Relaxed structures from a DFT study of interstitial O near the interface of amorphous Al2O3 on amorphous InGaZn4O7

They can include metastable forms and reference structures, such as a clean host or a free molecule. Learned potentials proposed many of the starting structures, and made any amorphous part.

A periodic cell (Al52Ga11In11O156Zn44), relaxed in r2SCAN:
274
Lattice="11 0 0 0 11 0 0 0 25.5228" pbc="T T T"
Al 3.618 1.359 0.038
Zn 3.56 4.404 0.036
O 5.502 3.888 0.148
Zn 0.555 1.348 0.186
O 8.561 7.776 0.158
Al 10.678 4.596 0.328
Zn 2.247 6.971 0.356
Zn 10.511 7.915 0.43
Zn 5.079 8.659 0.364
Ga 6.639 0.514 0.513
In 7.557 5.839 0.643
O 7.004 9.746 0.568
O 3.198 8.854 0.783
Zn 8.623 2.309 1.414
O 2.99 5.616 1.433
O 5.995 7.23 1.406
O 3.968 1.873 1.694
O 10.43 1.573 1.817
O 7.751 3.985 2.015
O 6.875 1.367 2.125
O 10.859 4.495 2.109
O 0.871 7.621 2.093
In 7.737 8.469 2.111
In 5.711 3.207 2.244
Zn 4.453 6.556 2.365
O 8.634 6.595 2.515
Zn 1.354 5.707 2.572
Zn 2.369 8.914 2.618
Zn 10.684 10.922 2.779
O 9.538 9.366 2.964
O 1.666 10.705 3.038
Ga 3.051 0.994 3.053
Zn 0.339 2.81 3.161
O 4.907 4.915 3.279
Zn 10.521 7.727 3.539
In 8.909 4.836 3.591
O 3.791 7.93 3.626
O 6.949 9.611 3.642
O 2.18 2.482 3.784
O 4.379 0.024 3.865
Zn 6.293 0.659 3.872
O 5.506 2.559 4.364
O 1.943 5.463 4.444
Zn 5.27 8.975 4.446
O 10.137 3.411 4.616
In 3.509 3.876 4.638
Ga 8.636 10.021 4.612
O 10.281 0.179 4.787
Zn 5.8 5.806 4.766
O 0.952 8.412 4.876
O 9.937 6.391 4.988
Zn 2.62 7.291 5.088
Zn 1.072 10.37 5.077
O 7.595 5.054 5.269
O 7.656 0.439 5.371
O 6.379 7.434 5.541
In 0.295 4.879 5.669
Zn 4.249 0.516 5.75
Ga 8.14 6.892 5.911
O 8.925 8.687 5.854
Zn 9.406 1.517 5.962
O 4.766 4.744 6.053
O 2.405 0.16 6.234
In 6.469 3.279 6.178
O 5.059 9.758 6.217
In 10.768 7.968 6.612
O 1.13 3.203 6.653
O 2.523 3.786 6.706
O 3.285 7.672 6.852
Zn 6.631 10.805 6.926
O 5.391 1.474 7.03
O 8.215 2.507 7.13
Zn 5.358 8.146 7.237
Zn 1.415 1.336 7.311
O 0.585 6.134 7.387
Zn 2.821 9.528 7.444
O 10.557 1.276 7.719
O 8.752 6.866 7.729
O 0.816 9.348 7.669
Zn 4.711 5.163 7.944
O 6.255 4.037 8.229
Zn 2.331 6.759 8.242
O 5.65 6.776 8.533
O 6.758 9.638 8.454
Zn 4.258 1.161 8.58
Zn 9.735 2.82 8.569
Ga 2.086 3.797 8.604
Zn 7.01 2.344 8.781
Zn 10.981 10.669 8.762
O 2.535 2.036 8.908
Zn 7.335 5.588 8.861
Zn 10.294 5.689 8.928
O 3.847 10.282 8.937
In 8.313 8.461 9.135
O 3.194 5.124 9.175
O 8.844 4.436 9.342
O 0.471 3.998 9.425
O 9.46 10.052 9.809
O 5.697 1.392 9.925
O 2.398 7.678 9.884
O 8.55 2.015 10.088
Zn 5.692 10.22 10.103
O 10.457 7.095 10.254
O 1.152 10.93 10.326
O 7.539 7.034 10.436
Zn 5.524 7.249 10.4
In 2.844 9.576 10.703
Ga 8.531 0.359 10.87
In 2.139 1.656 11.029
Ga 8.436 3.661 11.11
Ga 1.091 7.234 11.066
Zn 3.485 5.104 11.239
O 6.613 3.9 11.341
O 4.771 8.813 11.252
Ga 5.415 2.473 11.377
Zn 0.423 4.39 11.381
O 7.122 10.398 11.423
O 3.701 3.166 11.491
Zn 10.762 9.948 11.492
Zn 9.005 6.929 11.73
O 3.511 0.285 11.816
O 9.617 4.92 11.846
O 4.955 6.126 11.962
O 1.716 5.749 12.069
O 1.195 8.773 12.066
O 9.76 0.413 12.226
O 0.72 2.654 12.173
O 9.403 8.623 12.673
Zn 6.492 5.294 12.771
O 8.456 2.641 12.884
Zn 4.75 7.831 12.989
Zn 7.741 9.557 13.038
O 5.635 1.635 13.126
Ga 10.182 1.981 13.151
Al 4.139 0.522 13.417
O 8.014 6.221 13.614
Zn 0.018 8.552 13.72
Zn 9.674 5.267 13.796
O 3.022 7.519 13.881
Al 2.016 6.059 14.021
Ga 7.114 2.419 14.111
Zn 4.318 3.25 14.055
O 6.349 8.309 14.116
Zn 1.577 2.684 14.154
O 2.735 4.417 14.233
O 0.228 6.645 14.238
O 3.195 1.65 14.278
O 6.192 4.07 14.334
O 4.239 9.975 14.336
O 0.218 1.237 14.422
O 10.523 3.711 14.4
O 7.212 10.633 14.611
O 1.248 9.611 14.842
Al 2.87 8.91 14.939
Al 7.588 7.301 14.972
Al 5.795 9.753 15.26
Al 0.379 10.988 15.559
O 7.806 1.889 15.758
O 9.061 7.814 15.841
Al 8.14 0.181 15.971
O 4.359 5.69 16.007
O 1.839 6.006 15.995
O 9.722 10.412 15.953
O 4.587 3.238 16.145
Al 10.754 3.76 16.118
Al 2.973 4.427 16.145
Al 5.904 4.771 16.052
Al 0.198 6.696 16.066
O 6.845 6.364 16.243
O 1.493 3.251 16.261
O 5.323 0.155 16.555
O 10.106 5.407 16.592
O 3.199 8.413 16.589
O 6.381 8.9 16.706
O 7.394 4.144 16.982
Al 9.739 8.958 16.969
O 0.908 0.522 17.07
Al 4.831 1.779 17.099
O 0.34 8.184 17.073
O 9.851 2.843 17.249
Al 3.51 6.492 17.398
Al 1.61 1.993 17.534
Al 7.956 2.52 17.527
Al 8.53 5.38 17.526
O 7.741 0.031 17.72
Al 6.422 7.463 17.802
Al 1.934 8.655 17.827
O 3.282 1.537 17.939
O 3.075 4.723 17.93
Al 6.085 10.251 17.978
O 6.157 2.33 18.199
O 5.023 6.561 18.433
O 7.783 6.61 18.577
O 2.425 7.198 18.624
O 9.477 9.432 18.665
O 2.225 10.036 18.841
O 1.088 2.939 18.929
O 8.771 1.91 19.111
Al 10.188 3.078 19.103
O 9.167 4.582 19.084
O 5.985 8.827 19.081
Al 8.94 0.146 19.238
O 5.09 0.137 19.325
Al 3.331 0.347 19.251
Al 2.503 4.184 19.481
Al 5.737 3.099 19.711
O 6.45 4.692 20.049
O 3.938 3.107 20.101
O 1.132 5.301 20.062
Al 8.185 5.626 20.148
Al 5.188 5.933 20.076
O 0.73 8.415 20.145
Al 10.003 8.503 20.059
O 10.675 0.261 20.258
Al 2.022 6.965 20.33
Al 1.182 10.149 20.419
O 9.352 6.988 20.469
O 3.566 5.584 20.636
Al 5.038 8.649 20.569
O 7.752 10.806 20.551
O 2.447 0.429 20.79
Al 6.104 0.349 20.859
O 10.521 3.042 20.944
O 3.307 8.345 20.977
O 5.906 2.073 21.143
O 5.85 7.161 21.188
Al 0.56 4.376 21.418
O 9.517 9.193 21.637
Al 10.739 1.439 21.665
O 5.293 9.992 21.66
Al 4.261 2.635 21.841
O 2.175 3.772 22.042
O 8.355 5.556 22.021
O 1.828 6.65 22.138
Al 9.024 7.304 22.187
Al 8.403 10.491 22.22
O 0.95 10.073 22.359
O 9.229 1.137 22.517
Al 3.279 5.343 22.505
Al 2.348 0.326 22.58
Al 2.969 8.08 22.747
O 3.959 1.157 22.773
O 4.708 4.09 22.806
O 1.063 1.62 22.933
O 6.834 0.329 22.993
O 10.779 4.832 22.956
O 7.627 7.949 23
Al 5.969 7.227 23.078
O 4.205 6.837 23.162
Al 8.949 4.588 23.331
O 10.43 7.505 23.276
O 7.548 3.384 23.391
Al 10.613 9.32 23.372
Al 5.068 10.575 23.384
Al 7.896 1.665 23.549
O 3.254 9.857 23.49
Al 0.812 6.369 23.652
Al 1.639 3.271 23.766
O 8.964 9.961 23.888
Al 6.034 4.223 23.989
O 2.273 5.101 24.088
O 5.75 8.879 24.087
O 6.527 5.887 24.203
O 1.933 7.879 24.224
Al 7.697 8.906 24.547
O 3.009 2.745 24.759
Al 2.114 9.582 25.011
O 5.045 0.42 25.083
O 0.38 3.171 25.088
O 9.071 4.755 25.108
O 0.291 9.553 25.088
O 8.013 1.484 25.275
O 0.342 6.166 25.422
O 2.173 0.33 25.513

A periodic cell (Al52Ga11In11O156Zn44, charge -1, net moment 1 μB), relaxed in r2SCAN:
274
Lattice="11 0 0 0 11 0 0 0 25.5228" pbc="T T T"
Al 3.633 1.341 0.01
Zn 3.565 4.388 0.052
Zn 0.568 1.334 0.196
O 5.528 3.903 0.169
O 8.553 7.728 0.155
Al 10.672 4.572 0.355
Zn 2.217 6.965 0.406
Zn 10.503 7.887 0.45
Zn 5.08 8.616 0.387
Ga 6.648 0.482 0.501
O 7.001 9.71 0.58
In 7.545 5.778 0.679
O 3.202 8.836 0.794
Zn 8.633 2.29 1.416
O 2.994 5.589 1.443
O 6.008 7.184 1.427
O 4.016 1.845 1.657
O 10.439 1.547 1.815
O 6.896 1.351 2.101
O 7.78 3.952 2.083
O 10.861 4.464 2.141
O 0.895 7.575 2.077
In 7.769 8.421 2.112
In 5.714 3.173 2.287
Zn 4.468 6.489 2.394
O 8.679 6.557 2.531
Zn 1.376 5.665 2.624
Zn 2.384 8.872 2.664
Zn 10.76 10.865 2.733
O 9.59 9.319 2.925
Ga 3.105 0.958 3.018
O 1.721 10.692 2.973
Zn 0.37 2.76 3.178
O 4.912 4.854 3.325
Zn 10.555 7.666 3.544
In 9.023 4.806 3.639
O 3.846 7.896 3.631
O 7.016 9.578 3.644
O 2.224 2.459 3.697
Zn 6.383 0.585 3.816
O 4.456 10.953 3.767
O 5.504 2.443 4.404
Zn 5.3 8.969 4.412
O 1.97 5.511 4.472
Ga 8.726 10.016 4.572
O 10.359 0.161 4.715
O 10.259 3.356 4.717
In 3.422 3.865 4.736
Zn 5.84 5.784 4.782
O 1.045 8.467 4.766
O 10.004 6.324 5.022
Zn 2.657 7.3 5.123
Zn 1.157 10.429 5.111
O 7.769 0.463 5.301
O 7.64 5.001 5.264
Zn 4.441 0.651 5.621
O 6.466 7.405 5.559
Zn 9.524 1.607 5.832
O 8.991 8.685 5.828
In 0.437 4.82 5.905
Ga 8.239 6.857 5.925
O 4.804 4.692 6.042
O 2.584 0.328 6.066
In 6.516 3.269 6.15
O 5.199 9.844 6.152
O 2.132 3.558 6.469
In 10.871 8.14 6.533
O 3.464 7.86 6.807
Zn 1.605 1.712 6.948
Zn 6.775 10.87 6.894
O 5.511 1.486 7.055
O 8.215 2.413 7.118
Zn 5.492 8.247 7.224
O 0.824 6.505 7.287
Zn 2.946 9.729 7.325
O 0.934 9.649 7.408
O 10.763 1.442 7.475
O 8.784 6.867 7.758
O 0.095 4.187 7.938
Zn 4.788 5.159 7.903
O 6.366 4.087 8.209
Zn 2.498 6.946 8.213
Zn 9.69 2.902 8.372
O 6.808 9.573 8.358
Zn 4.281 1.237 8.547
Ga 1.937 3.887 8.476
O 5.695 6.812 8.492
Zn 0.127 10.91 8.612
O 2.608 2.117 8.728
Zn 7.035 2.363 8.789
Zn 10.322 5.791 8.803
O 3.192 5.213 8.902
Zn 7.385 5.631 8.918
O 3.941 10.329 8.904
In 8.408 8.502 9.198
O 8.897 4.483 9.423
O 9.594 10.154 9.656
O 5.741 1.404 9.922
O 2.405 7.793 9.891
O 8.636 2.037 10.045
Zn 5.72 10.222 10.022
O 1.185 0.091 10.247
O 10.463 7.122 10.202
O 1.505 3.891 10.292
O 7.531 7.062 10.43
Zn 5.476 7.274 10.362
In 2.855 9.714 10.67
Ga 8.604 0.366 10.785
In 2.117 1.916 10.915
Zn 3.282 5.053 11.043
Ga 8.489 3.671 11.123
Ga 1.088 7.304 11.053
O 4.774 8.876 11.226
O 7.256 10.251 11.223
O 6.663 3.912 11.309
Ga 5.49 2.467 11.393
Zn 10.865 10.105 11.406
O 3.853 3.248 11.696
Zn 9.005 6.913 11.724
O 3.441 0.434 11.775
Zn 0.426 4.415 11.76
O 4.844 6.123 11.849
O 9.605 4.966 11.92
O 1.181 8.872 12.031
O 1.691 5.912 12.168
O 9.714 0.374 12.251
O 0.679 2.564 12.37
Zn 6.399 5.319 12.698
O 9.372 8.591 12.654
O 8.42 2.624 12.882
Zn 4.677 7.819 12.932
Zn 7.734 9.568 12.989
O 5.686 1.548 13.087
Ga 10.115 1.946 13.215
Al 4.108 0.585 13.379
O 7.904 6.236 13.612
Zn 10.993 8.589 13.675
Zn 4.2 3.383 13.807
Zn 9.563 5.336 13.889
O 3.004 7.581 13.914
Al 1.991 6.126 14.044
Ga 7.056 2.429 14.107
O 6.265 8.325 14.073
Zn 1.544 2.596 14.218
O 3.233 1.716 14.309
O 6.104 4.069 14.275
O 2.632 4.453 14.26
O 0.197 6.705 14.305
O 4.188 10.038 14.303
O 10.425 3.783 14.433
O 0.045 1.297 14.609
O 7.202 10.6 14.587
O 1.195 9.666 14.821
Al 2.829 8.988 14.938
Al 7.477 7.32 14.966
Al 5.742 9.765 15.215
Al 0.305 10.971 15.627
O 7.752 1.874 15.754
O 8.93 7.815 15.876
Al 8.085 0.165 15.97
Al 5.837 4.754 16.018
O 4.304 5.694 15.994
O 9.662 10.389 15.996
O 4.566 3.264 16.15
Al 10.717 3.765 16.128
Al 2.962 4.397 16.133
O 1.841 6.047 16.057
Al 0.202 6.702 16.113
O 6.746 6.36 16.226
O 1.454 3.24 16.273
O 5.299 0.169 16.532
O 10.097 5.426 16.644
O 3.138 8.49 16.588
O 6.284 8.89 16.674
O 7.372 4.149 16.941
Al 9.655 8.929 16.988
O 0.883 0.493 17.125
Al 4.799 1.793 17.069
O 0.283 8.207 17.086
O 9.811 2.853 17.262
Al 3.428 6.47 17.379
Al 1.577 1.984 17.548
Al 7.921 2.528 17.511
Al 8.5 5.373 17.532
O 7.69 10.996 17.722
Al 6.355 7.442 17.769
Al 1.891 8.677 17.832
O 3.257 1.533 17.934
O 3.036 4.699 17.934
Al 6.028 10.236 17.952
O 6.131 2.329 18.188
O 4.954 6.559 18.425
O 7.72 6.594 18.566
O 2.371 7.203 18.617
O 9.436 9.421 18.686
O 1.053 2.927 18.944
O 2.204 10.031 18.876
O 8.735 1.889 19.102
Al 10.145 3.066 19.112
O 9.115 4.568 19.097
O 5.949 8.815 19.064
Al 8.896 0.128 19.231
O 5.06 0.126 19.322
Al 3.303 0.354 19.26
Al 2.475 4.171 19.489
Al 5.706 3.081 19.706
O 6.409 4.678 20.048
O 3.909 3.081 20.11
O 1.1 5.292 20.072
Al 8.136 5.625 20.149
Al 5.151 5.923 20.057
Al 9.98 8.502 20.072
O 0.704 8.408 20.168
O 10.657 0.248 20.272
Al 1.995 6.958 20.331
Al 1.163 10.143 20.439
O 9.303 6.991 20.46
O 3.537 5.563 20.633
Al 5.017 8.63 20.557
O 7.734 10.785 20.563
Al 6.083 0.325 20.846
O 2.429 0.429 20.811
O 10.486 3.029 20.954
O 3.291 8.322 20.98
O 5.887 2.05 21.138
O 5.833 7.141 21.174
Al 0.534 4.359 21.426
Al 10.723 1.426 21.672
O 9.51 9.18 21.656
O 5.282 9.968 21.658
Al 4.249 2.611 21.848
O 2.153 3.759 22.043
O 8.348 5.541 22.025
O 1.813 6.636 22.145
Al 9.015 7.287 22.19
Al 8.387 10.469 22.234
O 0.937 10.062 22.38
O 9.216 1.113 22.526
Al 3.262 5.323 22.504
Al 2.332 0.312 22.603
O 3.947 1.138 22.79
O 4.696 4.068 22.811
Al 2.96 8.054 22.755
O 1.046 1.614 22.944
O 6.824 0.304 23.002
O 10.762 4.812 22.969
O 7.614 7.94 22.989
Al 5.961 7.205 23.071
O 4.198 6.811 23.154
Al 8.933 4.575 23.344
O 10.422 7.483 23.28
O 7.533 3.368 23.39
Al 10.602 9.3 23.389
Al 5.064 10.539 23.386
Al 7.882 1.649 23.548
O 3.252 9.825 23.488
Al 0.808 6.348 23.668
Al 1.634 3.265 23.776
O 8.951 9.934 23.906
Al 6.026 4.214 23.993
O 2.264 5.082 24.091
O 5.742 8.845 24.098
O 6.534 5.873 24.194
O 1.933 7.848 24.242
Al 7.686 8.868 24.555
O 3.02 2.74 24.756
Al 2.118 9.553 25.02
O 5.055 0.389 25.071
O 0.392 3.16 25.11
O 9.059 4.71 25.13
O 0.291 9.523 25.104
O 8.018 1.465 25.27
O 0.324 6.136 25.43
O 2.181 0.319 25.465

A periodic cell (Al52Ga11In11O156Zn44), relaxed in r2SCAN:
274
Lattice="11 0 0 0 11 0 0 0 25.5228" pbc="T T T"
Al 3.615 1.348 0.027
Zn 3.563 4.392 0.041
Zn 0.542 1.321 0.16
O 5.519 3.898 0.161
O 8.56 7.736 0.153
Al 10.677 4.578 0.344
Zn 2.241 6.957 0.37
Zn 5.089 8.625 0.368
Ga 6.639 0.486 0.499
Zn 10.512 7.901 0.452
O 7.002 9.717 0.563
In 7.553 5.793 0.657
O 3.209 8.834 0.78
Zn 8.611 2.279 1.422
O 2.992 5.596 1.438
O 6.003 7.181 1.404
O 3.946 1.871 1.682
O 10.427 1.54 1.805
O 6.852 1.353 2.102
O 7.766 3.956 2.062
O 10.861 4.468 2.131
O 0.883 7.597 2.1
In 7.751 8.421 2.094
In 5.699 3.192 2.255
Zn 4.463 6.519 2.379
O 8.679 6.564 2.545
Zn 1.359 5.697 2.589
Zn 2.402 8.875 2.623
Zn 10.728 10.859 2.724
O 9.555 9.332 2.908
Ga 3.062 0.946 3.032
O 1.686 10.656 3.012
Zn 0.359 2.771 3.111
O 4.885 4.886 3.313
Zn 10.498 7.674 3.546
In 8.94 4.799 3.641
O 3.817 7.898 3.64
O 6.957 9.541 3.615
Zn 6.285 0.595 3.827
O 2.158 2.409 3.796
O 4.387 10.953 3.807
O 5.418 2.522 4.333
O 1.978 5.454 4.445
Zn 5.322 8.9 4.471
Ga 8.645 10.008 4.55
In 3.446 3.82 4.643
O 10.342 0.11 4.728
O 10.243 3.35 4.676
Zn 5.751 5.747 4.825
O 0.944 8.346 4.876
O 9.969 6.274 5.024
Zn 2.641 7.289 5.105
Zn 1.089 10.296 5.086
O 7.719 0.489 5.196
O 7.569 4.986 5.284
O 6.36 7.364 5.584
Zn 4.262 0.43 5.698
Zn 9.601 1.593 5.725
In 0.409 4.815 5.745
O 8.938 8.621 5.737
Ga 8.136 6.852 5.899
O 4.631 4.682 6.093
O 2.406 0.162 6.201
In 6.333 3.213 6.16
O 5.24 9.805 6.186
In 10.746 7.942 6.614
O 1.854 3.562 6.656
O 8.293 2.539 6.844
O 3.298 7.767 6.854
Zn 6.75 10.927 6.925
O 5.242 1.526 6.96
Zn 1.569 1.632 7.03
Zn 5.417 8.239 7.301
O 0.606 6.148 7.428
Zn 2.724 9.576 7.488
O 10.728 1.518 7.56
O 0.731 9.425 7.598
O 7.946 1.38 7.741
O 8.771 6.903 7.719
Zn 4.718 5.138 7.974
O 6.301 4.025 8.175
Zn 2.375 6.799 8.227
O 6.755 9.589 8.443
Ga 2.006 3.835 8.515
O 5.633 6.759 8.533
Zn 4.245 1.17 8.562
Zn 0.007 10.871 8.628
Zn 9.8 2.811 8.663
Zn 7.346 5.64 8.826
O 2.569 2.114 8.894
Zn 10.267 5.711 8.939
O 3.849 10.289 8.918
Zn 6.931 2.447 9.038
O 3.149 5.122 9.12
In 8.371 8.517 9.162
O 8.812 4.439 9.318
O 0.434 4.004 9.437
O 9.514 10.164 9.731
O 2.394 7.717 9.871
O 5.615 1.389 10.005
Zn 5.717 10.224 10.079
O 8.643 2.093 10.202
O 10.435 7.15 10.231
O 1.16 10.987 10.245
O 7.549 7.066 10.417
Zn 5.541 7.284 10.393
In 2.852 9.618 10.696
Ga 8.569 0.39 10.865
In 2.135 1.708 10.98
Ga 1.075 7.275 11.041
Ga 8.439 3.715 11.164
Zn 3.462 5.135 11.215
O 4.776 8.847 11.247
O 6.595 3.89 11.339
Zn 0.426 4.408 11.398
Zn 10.799 10.013 11.408
O 7.167 10.4 11.38
Ga 5.363 2.478 11.451
O 3.673 3.212 11.541
Zn 8.987 6.964 11.738
O 3.455 0.321 11.845
O 9.621 4.975 11.844
O 4.944 6.149 11.939
O 1.699 5.788 12.048
O 1.191 8.822 12.033
O 0.703 2.661 12.165
O 9.765 0.404 12.255
O 9.396 8.647 12.653
Zn 6.459 5.31 12.774
O 8.453 2.683 12.935
Zn 4.737 7.855 12.98
Zn 7.75 9.595 13.035
O 5.613 1.635 13.168
Ga 10.172 1.989 13.152
Al 4.093 0.539 13.445
O 7.991 6.234 13.612
Zn 0.013 8.602 13.685
Zn 9.664 5.305 13.807
O 3.009 7.541 13.873
Al 1.997 6.084 14.021
Ga 7.099 2.436 14.141
Zn 1.56 2.711 14.146
Zn 4.293 3.271 14.08
O 6.338 8.333 14.104
O 2.715 4.442 14.229
O 0.216 6.691 14.226
O 3.171 1.672 14.321
O 6.17 4.087 14.335
O 4.222 9.989 14.344
O 10.548 3.764 14.393
O 0.19 1.28 14.455
O 7.208 10.649 14.612
O 1.238 9.64 14.829
Al 2.854 8.924 14.943
Al 7.565 7.32 14.97
Al 5.785 9.77 15.255
Al 0.367 0.007 15.564
O 7.79 1.897 15.78
O 9.04 7.83 15.842
Al 8.127 0.189 15.983
O 4.335 5.705 16.007
O 1.811 6.019 15.986
O 9.712 10.427 15.958
Al 10.756 3.785 16.116
Al 2.948 4.449 16.148
Al 5.884 4.79 16.058
Al 0.177 6.725 16.053
O 4.585 3.258 16.159
O 6.812 6.384 16.234
O 1.488 3.265 16.268
O 5.319 0.17 16.554
O 10.097 5.43 16.591
O 3.179 8.421 16.591
O 6.357 8.907 16.701
O 7.386 4.165 16.979
Al 9.724 8.971 16.97
O 0.904 0.529 17.076
Al 4.828 1.792 17.105
O 0.328 8.204 17.067
O 9.844 2.872 17.245
Al 3.501 6.504 17.407
Al 1.609 2 17.533
Al 7.952 2.545 17.532
Al 8.534 5.383 17.535
O 7.73 0.016 17.728
Al 6.411 7.467 17.797
Al 1.918 8.664 17.833
O 3.278 1.542 17.942
O 3.058 4.737 17.933
Al 6.071 10.254 17.978
O 6.158 2.339 18.205
O 5.015 6.561 18.435
O 7.773 6.611 18.573
O 2.412 7.205 18.628
O 9.473 9.433 18.67
O 2.219 10.041 18.848
O 1.085 2.94 18.932
O 8.775 1.907 19.099
Al 10.188 3.079 19.104
O 9.158 4.58 19.089
O 5.973 8.827 19.079
Al 8.932 0.143 19.239
O 5.082 0.141 19.328
Al 3.323 0.354 19.257
Al 2.498 4.187 19.486
Al 5.732 3.096 19.72
O 3.932 3.102 20.104
O 6.444 4.691 20.053
O 1.122 5.299 20.069
Al 5.181 5.929 20.076
O 0.723 8.415 20.15
Al 9.997 8.503 20.062
Al 8.175 5.626 20.151
O 10.67 0.257 20.264
Al 2.013 6.964 20.335
Al 1.176 10.148 20.426
O 9.341 6.987 20.466
O 3.559 5.576 20.636
Al 5.03 8.643 20.568
O 7.749 10.804 20.557
O 2.439 0.429 20.799
Al 6.1 0.343 20.863
O 10.515 3.036 20.947
O 3.302 8.335 20.981
O 5.9 2.068 21.15
O 5.846 7.155 21.185
Al 0.555 4.369 21.424
O 9.517 9.186 21.643
Al 10.735 1.434 21.669
O 5.288 9.984 21.659
Al 4.251 2.625 21.846
O 2.172 3.764 22.044
O 8.362 5.546 22.023
O 1.823 6.641 22.143
Al 9.026 7.294 22.188
Al 8.4 10.48 22.226
O 0.945 10.067 22.368
O 9.227 1.126 22.523
Al 3.275 5.334 22.507
Al 2.342 0.317 22.59
O 3.954 1.145 22.778
O 4.704 4.081 22.81
Al 2.967 8.067 22.753
O 1.056 1.615 22.943
O 6.831 0.316 22.995
O 10.777 4.816 22.967
O 7.626 7.94 22.994
Al 5.968 7.215 23.076
O 4.203 6.823 23.161
Al 8.945 4.578 23.338
O 10.429 7.493 23.279
O 7.544 3.374 23.392
Al 10.611 9.307 23.381
Al 5.064 10.556 23.386
Al 7.892 1.655 23.549
O 3.252 9.839 23.49
Al 0.81 6.356 23.663
Al 1.638 3.268 23.772
O 8.962 9.944 23.896
Al 6.033 4.216 23.988
O 2.27 5.092 24.091
O 5.746 8.86 24.084
O 6.537 5.875 24.194
O 1.931 7.863 24.232
Al 7.698 8.88 24.547
O 3.021 2.741 24.749
Al 2.118 9.563 25.015
O 5.041 0.403 25.08
O 0.392 3.16 25.104
O 9.068 4.722 25.122
O 0.292 9.538 25.099
O 8.015 1.465 25.272
O 0.334 6.147 25.432
O 2.172 0.319 25.491
